Relaxed surfaces of La2PdAu (Pmma)

Miller indices refer to the conventional cell with roughly a = 4.7 Å, b = 4.0 Å, c = 11.3 Å. A slab's termination, or an adsorbate's site, needn't be the most stable one. Unless it was free, the lattice is the bulk crystal's, which may come from another functional.

A (001) slab (2 Au, 4 La and 2 Pd atoms), relaxed in RPBE with the first 4 atoms held:
8
Lattice="4.0336 0 0 0 4.8447 0 0 0 24.4452" pbc="T T F"
La 2.017 1.211 6.682
Au 0 3.634 7.241
Au 0 1.211 9.213
La 2.017 3.634 9.819
La 0 1.211 12.462
Pd 2.017 3.634 12.977
Pd 2.017 1.211 14.806
La 0 3.634 15.344

A (001) slab with N added as an adsorbate (4 Au, 8 La, 1 N and 4 Pd atoms), relaxed in RPBE with the first 8 atoms held:
17
Lattice="4.0336 4.8447 0 -4.0336 4.8447 0 0 0 24.4452" pbc="T T F"
La -2.017 6.056 6.682
La 2.017 6.056 6.682
Au 0 3.634 7.241
Au 0 8.478 7.241
Au 0 1.211 9.213
Au 0 6.056 9.213
La -2.017 3.634 9.819
La 2.017 3.634 9.819
La 0 6.062 12.47
La 0 1.214 12.579
Pd -2.016 3.638 12.969
Pd 2.016 3.638 12.969
Pd -1.619 6.061 14.887
Pd 1.619 6.061 14.887
N 0 1.215 14.964
La 0 3.419 15.514
La 0 8.701 15.517

A (001) slab with N added as an adsorbate (4 Au, 8 La, 1 N and 4 Pd atoms), relaxed in RPBE with the first 8 atoms held:
17
Lattice="4.0336 4.8447 0 -4.0336 4.8447 0 0 0 24.4452" pbc="T T F"
La -2.017 6.056 6.682
La 2.017 6.056 6.682
Au 0 3.634 7.241
Au 0 8.478 7.241
Au 0 1.211 9.213
Au 0 6.056 9.213
La -2.017 3.634 9.819
La 2.017 3.634 9.819
La -0.026 6.056 12.457
La -0.013 1.211 12.58
Pd -2.017 3.611 12.968
Pd 2.016 3.656 12.968
Pd -1.593 6.056 14.903
Pd 1.529 6.056 14.885
N 0.186 1.211 14.956
La -0.024 3.395 15.518
La -0.024 8.717 15.518

A (001) slab with N added as an adsorbate (4 Au, 8 La, 1 N and 4 Pd atoms), relaxed in RPBE with the first 8 atoms held:
17
Lattice="4.0336 4.8447 0 -4.0336 4.8447 0 0 0 24.4452" pbc="T T F"
La -2.017 6.056 6.682
La 2.017 6.056 6.682
Au 0 3.634 7.241
Au 0 8.478 7.241
Au 0 1.211 9.213
Au 0 6.056 9.213
La -2.017 3.634 9.819
La 2.017 3.634 9.819
La 0.003 1.238 12.447
La -0.003 6.082 12.447
Pd 2.017 3.676 12.835
Pd -2.017 3.706 12.912
Pd 2.017 6.142 14.644
Pd -2.017 5.919 14.697
La 0.138 3.67 15.574
La -0.138 8.515 15.574
N 2.017 2.662 16.072

A (001) slab (4 Au, 8 La and 4 Pd atoms), relaxed in RPBE with the first 8 atoms held:
16
Lattice="4.0336 4.8447 0 -4.0336 4.8447 0 0 0 24.4452" pbc="T T F"
La -2.017 6.056 6.682
La 2.017 6.056 6.682
Au 0 3.634 7.241
Au 0 8.478 7.241
Au 0 1.211 9.213
Au 0 6.056 9.213
La -2.017 3.634 9.819
La 2.017 3.634 9.819
La -0.003 1.211 12.461
La -0.003 6.056 12.464
Pd -2.02 3.633 12.967
Pd 2.014 3.634 12.967
Pd -2.016 6.056 14.807
Pd 2.005 6.056 14.808
La -0.005 3.63 15.329
La -0.005 8.482 15.329
